Relaxed structures: amorphous SiO2/HfO2 with an oxide layer of 50% B and 50% Eu

Each slab has the added oxide between SiO2 below and HfO2 above. Learned potentials melted, quenched and relaxed it. DFT then relaxed only its middle, for up to 12 steps.

A slab (B4Eu4Hf24O108Si24), relaxed in r2SCAN:
164
Lattice="10.5 0 0 0 10.5 0 0 0 29" pbc="T T F"
O 8.038 7.598 5.349
O 1.297 8.131 5.434
O 9.515 9.741 5.371
O 1.598 0.231 5.599
O 1.614 5.299 5.551
O 8.597 4.931 5.734
O 2.584 2.646 5.848
O 6.602 9.758 5.828
Si 0.568 9.525 5.932
Si 8.099 9.102 5.979
O 4.185 0.449 6.309
O 0.085 3.268 6.346
Si 8.619 6.443 6.313
Si 1.216 6.733 6.275
Si 2.69 1.112 6.431
Si 1.607 3.85 6.356
O 10.165 6.702 6.714
Si 9.147 3.828 6.81
O 7.977 2.748 6.976
Si 5.559 10.349 6.967
O 2.138 6.81 7.61
O 8.351 9.051 7.59
O 0.426 9.484 7.558
O 6.371 1.012 7.714
O 7.773 6.522 7.685
O 2.039 4.202 7.875
O 2.243 1.185 8.001
O 9.152 0.88 8.176
Si 7.746 1.691 8.171
O 5.19 9.317 8.199
O 9.245 4.48 8.318
Si 9.56 9.828 8.346
Si 2.451 5.575 8.623
O 6.657 4.666 8.945
Si 8.066 5.465 8.866
O 4.051 5.562 8.868
O 2.653 9.333 9.267
Si 2.378 0.466 9.419
Si 4.27 9.602 9.509
O 7.549 2.193 9.689
Si 5.326 5.132 9.786
O 3.962 0.699 9.881
O 9.5 9.355 9.867
O 1.769 5.573 10.072
O 8.668 6.112 10.207
O 1.109 0.903 10.314
O 5.738 6.387 10.715
O 4.955 3.921 10.787
O 4.827 8.813 10.761
Si 7.904 1.745 11.198
Si 8.767 9.274 11.331
O 7.816 0.161 11.45
O 7.357 8.326 11.427
O 9.471 2.157 11.498
Si 5.856 7.799 11.464
Si 0.259 1.164 11.681
Si 1.688 5.538 11.678
Si 9.245 6.391 11.684
O 0.12 5.571 11.992
O 9.653 7.977 11.974
O 6.779 2.441 12.148
Si 5.304 3.188 12.201
O 2.471 6.866 12.213
O 10.186 10.278 12.288
O 3.988 2.156 12.352
O 2.319 4.26 12.475
O 1.327 1.801 12.71
O 8.151 5.906 12.745
Si 2.61 2.737 13.025
O 5.093 7.679 12.957
Si 3.426 7.67 13.255
O 5.349 4.092 13.531
O 2.808 9.152 13.454
Eu 0.372 8.914 13.988
B 8.318 6.34 14.086
O 9.767 6.918 14.379
O 2.837 2.68 14.641
O 3.534 6.79 14.62
O 7.314 7.133 14.58
O 8.716 5.087 14.953
B 9.974 5.708 15.049
Eu 6.805 3.584 15.187
Eu 3.499 0.111 15.303
Hf 5.537 7.23 15.267
O 5.664 1.431 15.528
O 8 1.288 15.601
Eu 3.045 4.664 15.609
O 0.622 5.336 15.629
O 9.536 9.878 15.58
B 9.307 0.722 15.67
O 5.092 9.115 15.744
O 10.296 1.671 15.831
O 1.598 9.268 15.811
O 5.391 5.342 15.866
B 6.737 0.878 16.116
O 6.779 0.126 17.298
O 9.567 7.268 17.282
O 1.619 3.922 17.439
O 6.915 4.015 17.434
O 6.689 7.351 17.419
Hf 0.391 8.907 17.388
O 3.898 0.222 17.506
O 4.296 7.23 17.451
Hf 0.356 2.267 17.614
O 4.147 3.922 17.56
O 9.601 3.88 17.573
O 1.572 7.178 17.552
O 1.033 0.352 17.796
Hf 0.171 5.613 17.78
Hf 5.322 9.082 17.818
Hf 5.5 5.471 17.946
O 9.188 9.3 18.694
O 9.305 1.81 18.823
Hf 8.181 7.436 18.82
Hf 2.608 0.139 19.011
Hf 8.114 3.796 18.967
Hf 2.925 7.288 19.026
Hf 7.927 0.374 19.053
Hf 2.847 3.978 19.053
O 9.225 5.692 19.204
O 3.98 9.014 19.318
O 1.879 2.123 19.385
O 4.055 5.607 19.426
O 1.466 8.949 19.378
O 6.72 9.102 19.436
O 6.858 2.092 19.533
O 1.497 5.509 19.463
O 6.788 5.541 19.494
O 2.721 0.31 21.119
O 7.971 0.31 21.123
O 2.718 3.81 21.121
O 7.97 3.81 21.125
O 2.721 7.31 21.117
O 7.972 7.309 21.123
O 0.192 0.31 21.311
O 5.443 0.31 21.315
O 0.191 3.811 21.315
O 5.441 3.808 21.314
O 0.192 7.31 21.314
O 5.445 7.309 21.314
Hf 1.307 2.061 21.602
Hf 6.558 2.06 21.607
Hf 1.306 5.561 21.601
Hf 6.557 5.558 21.605
Hf 1.308 9.06 21.6
Hf 6.559 9.059 21.605
Hf 3.971 0.308 22.704
Hf 9.224 0.308 22.706
Hf 3.97 3.807 22.705
Hf 9.221 3.809 22.709
Hf 3.971 7.308 22.702
Hf 9.222 7.31 22.707
O 2.675 2.062 23.077
O 5.118 2.059 23.132
O 7.927 2.062 23.082
O 10.369 2.058 23.128
O 2.675 5.564 23.076
O 5.116 5.557 23.127
O 7.925 5.561 23.081
O 10.368 5.56 23.13
O 2.676 9.063 23.074
O 5.118 9.058 23.127
O 7.927 9.062 23.08
O 10.369 9.06 23.127

A slab (B4Eu4Hf24O108Si24), relaxed in r2SCAN:
164
Lattice="10.5 0 0 0 10.5 0 0 0 29" pbc="T T F"
O 3.55 8.438 5.241
O 6.117 7.909 5.303
O 0.806 8.001 5.436
O 8.722 7.001 5.474
O 2.307 5.9 5.682
O 5.354 0.035 5.9
O 6.654 5.325 5.943
Si 2.321 7.546 5.863
Si 4.986 8.916 5.928
Si 7.18 6.887 6.033
O 6.625 2.439 6.305
Si 10.06 7.42 6.34
Si 6.469 0.862 6.825
O 7.717 10.283 6.769
O 0.992 3.598 6.876
Si 6.401 3.985 6.886
Si 1.484 5.181 6.931
O 0.138 6.085 7.1
O 9.618 8.591 7.391
O 4.889 4.062 7.456
O 7.299 7.582 7.519
O 2.421 7.739 7.478
O 4.834 8.659 7.534
Si 8.091 9.01 7.756
O 7.447 4.266 8.085
Si 1.266 2.675 8.211
O 2.571 5.163 8.157
O 0.709 1.144 8.324
Si 3.432 8.661 8.328
O 2.777 10.134 8.321
O 6.251 1.048 8.45
O 2.889 2.609 8.402
Si 3.678 4.028 8.522
Si 1.533 0.091 9.257
O 7.761 9.459 9.251
O 0.628 3.674 9.393
Si 6.727 0.118 9.697
Si 7.811 4.442 9.691
O 0.785 6.524 9.746
O 3.563 8.119 9.803
O 9.113 5.347 9.86
O 0.831 9.246 9.864
O 4.173 4.086 10.057
Si 0.184 5.033 10.248
O 5.37 10.013 10.336
O 1.953 1.062 10.487
O 8.29 3.099 10.48
O 6.532 5.015 10.538
Si 0.724 7.83 10.696
O 7.471 0.826 10.895
Si 5.051 4.867 11.168
Si 3.515 7.626 11.325
O 4.355 6.298 11.356
O 9.895 7.882 11.626
Si 8.144 2.04 11.675
O 0.578 4.884 11.802
O 1.968 7.625 11.768
Si 4.945 10.054 11.877
Si 2.296 1.248 12.027
O 3.892 0.761 12.114
O 4.258 8.675 12.294
O 9.508 1.499 12.364
O 2.398 2.677 12.736
O 4.891 4.275 12.664
O 7.056 2.553 12.802
O 6.208 10.274 12.845
O 1.315 0.267 12.858
Si 9.473 8.087 13.161
O 7.918 7.774 13.295
Si 10.328 0.554 13.421
Eu 1.75 4.803 13.61
O 9.647 9.618 13.627
Eu 4.407 2.21 13.921
B 7.31 3.273 13.996
O 3.436 6.498 14.195
O 10.315 7.111 14.182
B 6.959 7.493 14.202
O 8.565 3.668 14.294
O 6.542 6.283 14.471
Si 6.086 10.143 14.469
Hf 4.869 5.204 14.572
O 6.201 3.501 14.75
O 4.486 10.424 14.752
O 10.431 1.279 14.862
O 6.276 8.544 14.881
O 3.477 3.873 14.972
O 6.975 0.764 15.14
B 0.31 7.35 15.464
O 0.773 4.3 15.569
O 1.486 8.07 15.592
Eu 3.779 8.341 15.564
Hf 9.746 2.967 15.666
O 10.277 6.897 16.63
O 4.835 6.732 16.986
O 8.44 2.481 17.107
O 5.251 9.461 17.241
Eu 6.713 0.909 17.388
O 0.369 2.516 17.435
O 2.666 9.64 17.383
O 2.849 2.572 17.465
Hf 1.541 4.263 17.529
O 2.293 6.145 17.495
O 7.668 6.293 17.457
O 7.887 9.441 17.46
O 0.162 9.769 17.507
Hf 1.225 8.013 17.716
Hf 6.529 7.901 17.768
Hf 1.404 0.832 17.885
O 5.97 3.017 18.002
O 10.28 4.588 18.62
B 6.366 4.082 18.755
Hf 9.033 6.231 18.815
Hf 3.888 6.284 18.842
Hf 9.306 2.582 18.918
Hf 4.059 9.652 18.915
Hf 9.182 9.672 18.935
O 5.042 0.897 19.009
Hf 4.115 2.69 18.984
O 10.284 7.815 19.095
O 5.24 4.754 19.195
O 10.442 0.933 19.283
O 7.956 0.968 19.348
O 7.652 4.279 19.291
O 2.675 4.374 19.323
O 2.589 7.939 19.338
O 5.136 7.889 19.27
O 2.617 0.863 19.434
O 7.801 7.913 19.445
O 3.738 2.676 21.033
O 8.987 2.673 21.031
O 3.739 6.165 21.032
O 8.987 6.17 21.031
O 3.741 9.665 21.027
O 8.994 9.667 21.031
O 1.208 2.668 21.222
O 6.459 2.67 21.225
O 1.209 6.167 21.222
O 6.46 6.168 21.228
O 1.214 9.668 21.23
O 6.464 9.666 21.22
Hf 2.325 0.92 21.512
Hf 7.577 0.92 21.508
Hf 2.328 4.419 21.514
Hf 7.577 4.419 21.514
Hf 2.328 7.917 21.509
Hf 7.58 7.917 21.513
Hf 4.99 2.668 22.618
Hf 10.239 2.668 22.616
Hf 4.991 6.166 22.619
Hf 10.242 6.167 22.617
Hf 4.993 9.665 22.611
Hf 10.241 9.667 22.619
O 0.884 0.92 23.041
O 3.694 0.92 22.983
O 6.135 0.915 23.033
O 8.941 0.922 22.984
O 0.888 4.416 23.039
O 3.695 4.425 22.992
O 6.139 4.415 23.043
O 8.946 4.425 22.989
O 0.89 7.915 23.039
O 3.697 7.918 22.982
O 6.14 7.92 23.04
O 8.948 7.92 22.988

A slab (B4Eu4Hf24O108Si24), relaxed in r2SCAN:
164
Lattice="10.5 0 0 0 10.5 0 0 0 29" pbc="T T F"
O 10.174 3.996 5.287
O 0.719 6.55 5.355
O 10.313 9.225 5.447
O 7.575 3.194 5.589
O 9.475 1.37 5.678
O 2.319 4.42 5.665
O 6.128 1.006 5.765
O 4.923 3.544 5.939
Si 0.816 5 5.919
Si 9.132 2.937 5.995
Si 0.765 8.012 6.058
O 2.261 8.677 6.118
O 4.152 6.164 6.207
Si 10.264 0.127 6.332
Si 6.217 2.586 6.266
O 5.412 8.695 6.341
Si 3.755 4.588 6.438
O 3.888 0.28 6.518
O 1.303 0.606 6.548
Si 5.433 10.312 6.659
Si 2.505 10.096 6.92
Si 4.936 7.294 7.084
O 0.504 5.069 7.517
O 6.242 6.45 7.531
O 9.269 3.171 7.599
O 0.287 7.834 7.603
O 9.679 10.195 7.794
O 6.409 2.52 7.891
O 3.454 4.271 8.002
O 8.171 8.088 7.952
O 6.099 10.469 8.142
Si 9.75 4.507 8.384
O 4.032 7.667 8.388
Si 9.619 8.668 8.352
O 8.523 5.543 8.511
Si 7.463 6.754 8.524
O 2.544 9.824 8.513
Si 6.594 1.3 8.952
Si 3.28 8.697 9.408
Si 3.505 4.19 9.617
O 5.271 1.542 9.946
O 10.326 4.159 9.861
O 2.313 5.216 10.021
O 6.866 6.969 9.984
O 9.655 8.698 9.977
O 7.614 1.306 10.222
O 4.985 4.61 10.187
O 2.057 8.047 10.204
O 4.338 9.322 10.488
O 3.095 2.89 10.575
Si 0.94 4.844 10.818
Si 6.258 1.558 11.216
O 0.41 6.279 11.304
Si 7.025 6.968 11.582
Si 1.39 7.528 11.565
Si 9.329 8.727 11.602
Si 5.452 4.375 11.746
Si 5.079 9.375 11.919
O 6.277 2.967 11.975
O 8.546 7.309 11.968
O 1.343 3.95 12.117
O 6.091 8.162 12.111
O 5.88 0.307 12.207
Si 2.808 3.238 12.179
O 6.447 5.571 12.173
O 0.391 8.652 12.245
O 8.518 9.914 12.241
O 2.638 7.074 12.487
O 4.071 4.223 12.604
O 4.048 9.189 13.15
O 2.775 2.012 13.225
Si 3.337 7.826 13.732
O 9.887 1.264 13.791
Eu 7.688 0.297 14.155
B 9.533 2.408 14.41
O 8.194 2.758 14.44
Eu 0.767 10.152 14.54
B 3.012 1.841 14.626
O 4.138 6.837 14.73
O 2.192 8.376 14.719
O 3.012 0.512 15.008
O 9.115 9.367 15.12
O 10.316 3.239 15.214
O 5.762 1.193 15.29
O 6.096 8.919 15.252
O 3.154 2.856 15.506
O 6.682 4.972 15.557
O 0.808 6.495 15.876
Hf 4.724 10.126 15.871
Hf 8.53 4.23 16.041
Eu 5.408 3.217 16.217
O 0.527 0.85 16.316
Hf 2.666 6.976 16.275
Eu 6.14 6.952 16.451
B 9.19 9.197 16.456
O 3.505 8.643 17.008
O 10.373 8.742 17.038
Hf 0.864 2.885 17.061
O 7.654 2.885 17.081
O 8.317 6.149 17.222
O 10.222 4.576 17.285
O 4.211 5.86 17.265
O 8.236 9.603 17.345
Hf 10.382 6.603 17.593
O 5.213 10.117 17.849
O 4.955 2.008 18.08
Hf 0.287 0.124 18.205
O 9.921 2.127 18.214
O 2.305 3.916 18.233
O 1.786 6.674 18.245
O 1.866 1.429 18.341
B 5.458 0.773 18.676
O 6.755 7.596 18.888
O 6.825 4.226 19.037
Hf 3.487 9.198 19.01
O 1.619 9.429 18.976
Hf 8.133 2.648 19.103
Hf 3.29 5.649 19.077
O 6.779 0.75 19.234
Hf 3.304 2.408 19.228
Hf 7.822 5.866 19.328
Hf 7.771 9.327 19.273
O 9.343 7.427 19.512
O 9.38 0.131 19.679
O 4.284 0.523 19.743
O 4.092 7.442 19.7
O 4.269 4.073 19.803
O 9.244 4.189 19.771
O 2.963 2.271 21.334
O 8.214 2.273 21.339
O 2.955 5.756 21.337
O 8.205 5.757 21.339
O 2.962 9.26 21.336
O 8.214 9.26 21.337
O 0.238 2.262 21.529
O 5.489 2.266 21.531
O 0.231 5.759 21.533
O 5.481 5.765 21.538
O 0.238 9.257 21.525
O 5.484 9.261 21.532
Hf 4.373 0.515 21.82
Hf 9.624 0.509 21.819
Hf 4.367 4.013 21.824
Hf 9.614 4.009 21.825
Hf 4.368 7.512 21.824
Hf 9.619 7.508 21.821
Hf 1.705 2.261 22.917
Hf 6.956 2.265 22.921
Hf 1.7 5.757 22.921
Hf 6.951 5.762 22.924
Hf 1.704 9.257 22.916
Hf 6.954 9.262 22.919
O 0.557 0.507 23.344
O 2.996 0.513 23.285
O 5.807 0.513 23.347
O 8.247 0.514 23.285
O 2.991 4.011 23.295
O 8.241 4.013 23.3
O 0.553 7.51 23.349
O 2.992 7.51 23.292
O 8.244 7.51 23.29
O 0.55 4.009 23.351
O 5.8 4.013 23.353
O 5.803 7.517 23.354

A slab (B4Eu4Hf24O108Si24), relaxed in r2SCAN:
164
Lattice="10.5 0 0 0 10.5 0 0 0 29" pbc="T T F"
O 3.506 0.895 5.159
O 6.03 0.002 5.286
O 0.724 1.404 5.309
O 8.492 1.073 5.387
O 3.828 8.836 5.598
Si 4.524 10.298 5.822
Si 2.151 1.126 6.042
Si 7.138 0.727 6.232
Si 9.848 1.529 6.167
O 7.426 4.479 6.215
O 1.508 7.546 6.16
O 4.62 3.964 6.271
O 1.972 4.996 6.368
O 9.909 5.659 6.449
O 9.697 3.078 6.573
Si 2.565 8.672 6.642
O 6.497 2.115 6.803
Si 0.924 6.165 6.833
O 1.912 10.171 6.764
O 2.488 2.455 6.938
Si 6.124 3.7 6.874
Si 3.104 3.962 6.939
Si 8.919 4.444 6.921
O 7.571 10.186 7.415
O 4.598 0.019 7.46
O 9.974 0.565 7.48
O 3.237 8.404 8.117
Si 8.942 10.105 8.298
O 6.092 4.233 8.418
O 3.309 4.565 8.404
O 0.801 6.593 8.403
O 8.658 4.427 8.54
O 9.435 8.549 8.532
Si 4.135 9.627 8.745
Si 4.65 4.272 9.301
Si 10.382 7.508 9.347
O 3.386 0.422 9.568
O 8.596 0.279 9.716
O 5.208 9.075 9.733
O 4.266 2.928 10.123
Si 8.913 4.942 10.071
O 9.37 6.524 10.15
O 6.017 1.207 10.232
Si 4.398 1.334 10.432
O 4.633 5.47 10.378
O 0.933 8.234 10.373
Si 7.404 0.609 10.711
O 9.988 4.116 10.947
O 7.494 4.899 10.912
O 8.086 1.752 11.696
O 3.17 7.255 11.717
Si 1.781 8.102 11.739
O 7.178 9.791 11.66
O 1.309 1.459 11.821
Si 4.245 6.032 11.809
O 3.951 1.072 12.018
Si 7.061 5.113 12.443
O 2.179 9.523 12.375
Si 2.469 0.606 12.498
Eu 0.305 3.099 12.603
O 5.714 6.041 12.59
O 3.381 5.018 12.781
O 0.624 7.493 12.784
Si 7.759 2.235 13.198
O 6.893 3.627 13.161
O 8.272 5.926 13.236
Si 6.945 9.77 13.206
Hf 9.423 7.395 13.675
O 5.597 9.075 13.779
O 7.031 0.825 13.856
O 9.138 2.421 14.004
O 8.195 8.974 13.957
O 2.301 0.836 14.174
O 2.385 3.249 14.247
Si 3.046 4.734 14.318
O 1.885 5.744 14.892
B 2.762 2.015 14.968
B 5.412 8.505 15.004
O 4.577 7.421 15.136
O 4.184 1.875 15.212
O 4.335 4.84 15.333
B 1.308 6.861 15.432
O 10.364 6.916 15.388
Eu 7.823 0.036 16.002
O 1.943 7.904 16.045
Si 4.888 6.138 16.113
O 6.074 9.001 16.108
O 9.834 9.708 16.129
Eu 1.375 10.292 16.068
O 2.073 2.006 16.245
B 4.77 1.487 16.342
O 6.135 1.672 16.488
O 6.402 6.34 16.662
O 4.142 1.05 17.559
O 4.088 6.301 17.589
Eu 9.863 7.848 17.582
O 8.13 1.12 18.028
O 1.056 6.416 18.009
Hf 6.081 7.878 18.046
O 7.799 8.917 17.99
O 0.691 1.148 18.075
O 4.415 3.544 18.123
O 4.323 8.868 18.145
O 1.172 9.119 18.099
Hf 2.529 2.429 18.189
O 0.8 3.666 18.166
O 7.91 3.655 18.194
Hf 6.237 2.486 18.336
Hf 2.606 7.648 18.32
Hf 9.653 2.424 18.605
O 9.355 6.204 19.196
O 6.16 6.249 19.354
Hf 4.353 5.034 19.515
Hf 0.861 5.14 19.513
O 6.073 0.977 19.6
Hf 7.834 5.088 19.631
Hf 7.952 10.245 19.601
Hf 4.345 10.317 19.552
O 2.682 1.024 19.659
Hf 0.863 10.358 19.651
O 2.755 6.28 19.812
O 2.615 3.779 19.957
O 6.154 9 19.996
O 9.66 9.059 19.961
O 9.615 1.08 20.061
O 6.089 3.769 20.066
O 9.64 3.815 20.107
O 2.647 8.998 20.074
O 0.887 4.922 21.68
O 4.372 4.923 21.68
O 7.877 4.922 21.676
O 0.886 10.173 21.683
O 4.381 10.171 21.688
O 7.885 10.172 21.689
O 0.887 2.396 21.882
O 4.384 2.395 21.88
O 7.888 2.397 21.877
O 0.88 7.647 21.875
O 4.38 7.646 21.881
O 7.881 7.646 21.872
Hf 2.635 3.513 22.168
Hf 6.134 3.512 22.162
Hf 9.638 3.511 22.164
Hf 2.63 8.764 22.168
Hf 6.132 8.764 22.172
Hf 9.632 8.764 22.168
Hf 0.886 0.924 23.271
Hf 4.386 0.926 23.271
Hf 7.887 0.929 23.271
Hf 0.88 6.178 23.265
Hf 4.378 6.174 23.265
Hf 7.879 6.176 23.26
O 2.631 4.884 23.642
O 6.127 4.883 23.631
O 9.631 4.885 23.631
O 2.633 10.133 23.643
O 6.135 10.133 23.644
O 9.639 10.133 23.641
O 2.637 2.075 23.698
O 6.138 2.076 23.691
O 9.636 2.076 23.698
O 2.627 7.326 23.695
O 6.132 7.323 23.693
O 9.628 7.326 23.692

A slab (B4Eu4Hf24O108Si24), relaxed in r2SCAN:
164
Lattice="10.5 0 0 0 10.5 0 0 0 29" pbc="T T F"
O 4.682 3.587 5.232
O 3.889 1.062 5.316
O 7.399 4.626 5.344
O 5.248 6.187 5.309
O 4.439 8.883 5.406
O 0.279 1.008 5.748
O 2.062 2.992 5.669
Si 5.783 4.693 5.727
O 9.86 3.636 5.92
Si 3.622 2.554 5.955
O 8.658 9.953 6.005
O 9.553 6.292 6.078
Si 5.192 7.603 6.104
Si 4.602 10.347 6.113
Si 0.587 2.57 6.241
Si 8.778 4.847 6.244
O 6.201 0.14 6.281
O 6.732 8.081 6.381
O 0.325 8.695 6.516
Si 10.162 10.208 6.546
Si 7.301 9.563 6.784
Si 10.303 7.266 7.169
O 5.727 4.439 7.32
O 4.367 7.405 7.474
O 3.867 2.398 7.575
O 4.069 10.345 7.659
O 8.222 4.952 7.791
O 1.017 6.368 7.785
O 0.714 2.523 7.856
O 10.142 0.188 8.1
O 9.318 7.638 8.414
O 7.586 9.566 8.386
Si 6.739 4.906 8.477
Si 4.22 1.172 8.601
Si 10.347 1.604 8.867
Si 4.479 6.776 8.948
O 3.248 5.691 9.09
O 5.955 6.168 9.093
Si 1.676 6.113 9.239
O 8.964 2.314 9.293
Si 8.42 8.57 9.384
O 5.584 1.309 9.498
O 3.083 1.233 9.71
O 6.948 3.945 9.723
O 0.762 5.035 10.028
O 1.654 7.473 10.122
O 4.219 7.94 10.062
O 0.608 1.173 10.233
O 7.255 7.865 10.341
Si 8.166 3.164 10.423
O 9.492 9.044 10.533
Si 2.053 0.731 10.82
Si 6.252 1.091 10.97
Si 2.867 8.141 10.984
O 7.132 10.255 10.969
O 2.436 9.689 11.128
O 9.157 4.105 11.261
O 7.316 2.221 11.421
Si 10.354 5.18 11.371
O 9.759 6.65 11.601
Si 6.936 8.796 11.646
Si 9.583 8.218 11.954
O 2.221 1.535 12.197
O 5.241 0.911 12.263
O 3.097 7.369 12.373
O 0.84 4.875 12.604
O 5.599 9.025 12.565
O 8.116 8.421 12.702
O 0.192 8.854 12.889
B 5.391 10.309 13.113
B 1.215 4.222 13.705
Si 1.9 1.568 13.771
O 0.909 2.908 13.982
O 5.433 6.63 13.958
Hf 3.26 6.631 14.19
O 1.38 0.135 14.286
B 5.916 5.385 14.358
Si 0.74 9.117 14.415
O 5.445 10.454 14.447
O 4.995 4.392 14.541
O 3.171 2.095 14.599
O 2.094 4.886 14.588
O 7.274 5.186 14.572
O 1.774 7.872 14.693
Eu 5.462 2.268 15.137
O 9.533 5.843 15.176
B 8.213 5.955 15.272
Eu 5.968 8.345 15.465
O 10.192 9.016 15.608
O 3.998 7.396 15.86
Hf 2.389 3.392 16.118
O 7.64 6.953 16.146
O 7.154 2.009 16.43
O 0.984 2.202 16.591
Eu 10.467 7.147 16.776
O 4.025 2.571 16.901
O 2.373 4.811 17.631
O 5.92 8.33 17.728
O 9.083 0.169 18.023
O 8.907 5.443 18.003
Eu 3.783 6.803 17.994
O 2.252 0.07 18.061
O 5.741 5.589 18.104
Hf 0.406 1.207 18.175
Hf 7.545 1.538 18.229
O 5.586 0.587 18.268
Hf 7.417 6.847 18.318
O 1.675 7.768 18.416
O 9.207 7.969 18.377
Hf 3.732 1.447 18.571
O 9.497 2.55 18.73
O 1.771 2.347 19.183
O 7.122 3.143 19.327
Hf 9.031 4.303 19.549
Hf 5.651 9.433 19.543
O 4.119 3.068 19.627
Hf 2.211 4.225 19.623
O 3.999 8.287 19.62
Hf 2.214 9.242 19.588
Hf 8.949 9.428 19.64
Hf 5.62 4.396 19.672
O 7.247 8.22 19.88
O 0.362 10.334 19.992
O 7.402 0.252 20.074
O 0.398 5.055 20.064
O 3.789 5.508 20.093
O 7.394 5.551 20.139
O 3.852 0.189 20.168
O 2.12 4.226 21.757
O 5.619 4.225 21.757
O 9.114 4.227 21.76
O 2.129 9.476 21.753
O 5.631 9.475 21.758
O 9.125 9.477 21.754
O 2.122 1.505 21.947
O 5.623 1.504 21.954
O 9.122 1.508 21.951
O 2.123 6.754 21.951
O 5.625 6.755 21.953
O 9.124 6.755 21.952
Hf 0.372 0.392 22.233
Hf 3.873 0.391 22.237
Hf 7.373 0.391 22.24
Hf 0.372 5.641 22.24
Hf 3.873 5.641 22.238
Hf 7.372 5.64 22.241
Hf 2.12 2.977 23.34
Hf 5.62 2.979 23.343
Hf 9.119 2.977 23.344
Hf 2.126 8.229 23.339
Hf 5.628 8.228 23.344
Hf 9.126 8.228 23.341
O 0.365 4.273 23.714
O 3.868 4.276 23.715
O 7.363 4.273 23.718
O 0.375 9.524 23.706
O 3.877 9.527 23.715
O 7.379 9.524 23.716
O 0.372 1.83 23.764
O 3.867 1.833 23.763
O 7.371 1.83 23.768
O 0.377 7.082 23.767
O 3.875 7.085 23.763
O 7.377 7.081 23.768

A slab (B4Eu4Hf24O108Si24), relaxed in r2SCAN:
164
Lattice="10.5 0 0 0 10.5 0 0 0 29" pbc="T T F"
O 6.951 3.549 5.213
O 6.337 0.711 5.283
O 8.089 6.135 5.539
O 4.456 2.57 5.584
O 9.718 8.455 5.596
Si 6.037 2.273 5.725
O 1.895 8.942 5.747
O 7.079 8.586 5.765
O 0.237 0.528 5.89
Si 8.378 7.651 6.131
O 2.039 2.406 6.22
Si 7.242 4.876 6.185
Si 0.393 9.435 6.189
Si 6.135 9.835 6.204
O 3.613 6.975 6.275
O 4.548 9.423 6.255
O 5.799 5.492 6.579
Si 3.227 8.515 6.602
O 9.952 2.892 6.711
Si 0.662 1.818 6.796
Si 3.451 2.865 6.839
O 3.433 4.455 7.121
Si 4.321 5.8 7.145
O 6.229 2.314 7.322
O 8.01 4.345 7.53
O 8.595 7.397 7.718
O 6.647 10.227 7.702
O 0.296 9.447 7.802
Si 8.977 3.139 7.994
O 2.76 8.645 8.176
Si 6.831 1.205 8.323
O 3.767 2.085 8.257
O 0.946 1.65 8.407
O 8.358 1.677 8.425
O 4.397 6.359 8.642
Si 1.286 8.733 8.864
O 0.512 7.299 9.04
Si 8.249 7.731 9.221
O 9.863 3.479 9.291
O 6.65 7.638 9.305
O 5.92 1.356 9.643
Si 5.145 7.31 9.743
Si 4.373 1.91 9.766
Si 0.321 2.234 9.775
O 8.829 9.106 9.884
O 8.832 6.451 10.079
O 4.285 8.637 10.092
O 1.026 9.501 10.255
O 9.922 1.057 10.438
Si 10.471 6.6 10.489
O 3.531 0.8 10.598
O 4.399 3.282 10.661
Si 9.997 9.963 10.685
O 1.407 2.799 10.835
O 0.669 5.21 10.833
O 5.305 6.99 11.41
Si 4.2 8.313 11.715
Si 0.669 3.913 11.829
O 10.249 7.344 11.913
Si 3.541 0.54 12.217
O 9.783 3.197 12.184
O 2.797 7.84 12.224
Si 4.725 3.342 12.283
O 9.885 9.899 12.268
Eu 7.833 6.496 12.354
O 6.281 3.635 12.5
O 4.652 9.736 12.472
O 2.135 0.146 12.845
O 7.765 1.17 12.905
O 4.196 1.88 12.865
Hf 9.607 1.37 13.192
O 1.382 4.233 13.224
O 3.905 4.444 13.167
Eu 1.096 8.752 13.326
O 6.959 7.759 13.799
O 7.877 5.237 14.032
Hf 7.301 3.135 14.22
Si 2.62 4.683 14.164
Eu 6.68 10.097 14.214
O 2.365 6.296 14.474
O 9.109 2.456 14.739
O 9.93 10.288 14.676
O 6.098 1.684 14.809
B 3.366 7.158 14.878
O 4.629 6.797 15.052
O 2.926 8.503 15.062
Hf 6.518 6.204 15.251
O 2.718 3.878 15.554
O 6.1 4.226 15.563
B 9.329 0.09 15.864
O 5.282 9.701 15.931
Eu 4.595 2.554 16.095
O 8.008 10.336 16.12
Si 3.717 9.509 16.169
O 2.95 0.453 16.273
O 7.44 6.991 16.721
O 10.127 0.683 16.862
B 10.042 2.025 17.31
O 0.863 2.403 17.543
O 3.377 8.761 17.572
O 8.924 2.631 17.686
O 0.535 5.759 17.706
O 3.102 5.835 17.701
O 5.964 1.52 17.762
Hf 1.984 4.255 17.853
B 8.046 7.297 17.904
O 0.855 9.141 17.886
Hf 1.702 0.501 17.986
Hf 6.976 10.18 18.01
O 3.543 2.937 18.14
O 8.49 8.608 18.125
Hf 1.972 7.323 18.304
O 5.915 8.639 18.599
O 8.314 6.386 18.847
O 3.355 0.434 19.173
O 8.466 0.35 19.255
Hf 4.802 2.011 19.381
Hf 9.972 5.468 19.436
Hf 9.959 9.309 19.405
Hf 8.019 2.433 19.489
Hf 4.284 9.15 19.503
O 1.179 4.213 19.705
O 0.727 0.33 19.781
O 6.253 3.368 19.789
O 0.408 7.409 19.805
O 3.096 7.65 19.846
O 5.917 0.338 19.929
O 8.912 3.947 20.063
O 4.826 2.128 21.507
O 10.077 2.127 21.5
O 4.826 5.627 21.508
O 10.077 5.628 21.502
O 4.827 9.127 21.507
O 10.078 9.127 21.502
O 2.104 2.123 21.702
O 7.352 2.123 21.703
O 2.104 5.623 21.701
O 7.353 5.624 21.702
O 2.106 9.123 21.699
O 7.355 9.122 21.703
Hf 0.993 0.373 21.986
Hf 6.242 0.372 21.991
Hf 0.992 3.873 21.985
Hf 6.241 3.873 21.991
Hf 0.992 7.373 21.985
Hf 6.241 7.373 21.991
Hf 3.577 2.121 23.092
Hf 8.83 2.122 23.086
Hf 3.576 5.622 23.091
Hf 8.829 5.622 23.087
Hf 3.577 9.121 23.09
Hf 8.83 9.121 23.089
O 2.432 0.372 23.514
O 4.873 0.374 23.463
O 7.684 0.372 23.514
O 10.124 0.376 23.459
O 2.432 3.873 23.513
O 4.873 3.874 23.465
O 7.684 3.873 23.513
O 10.124 3.874 23.457
O 2.431 7.372 23.512
O 4.873 7.376 23.465
O 7.684 7.372 23.516
O 10.125 7.375 23.459
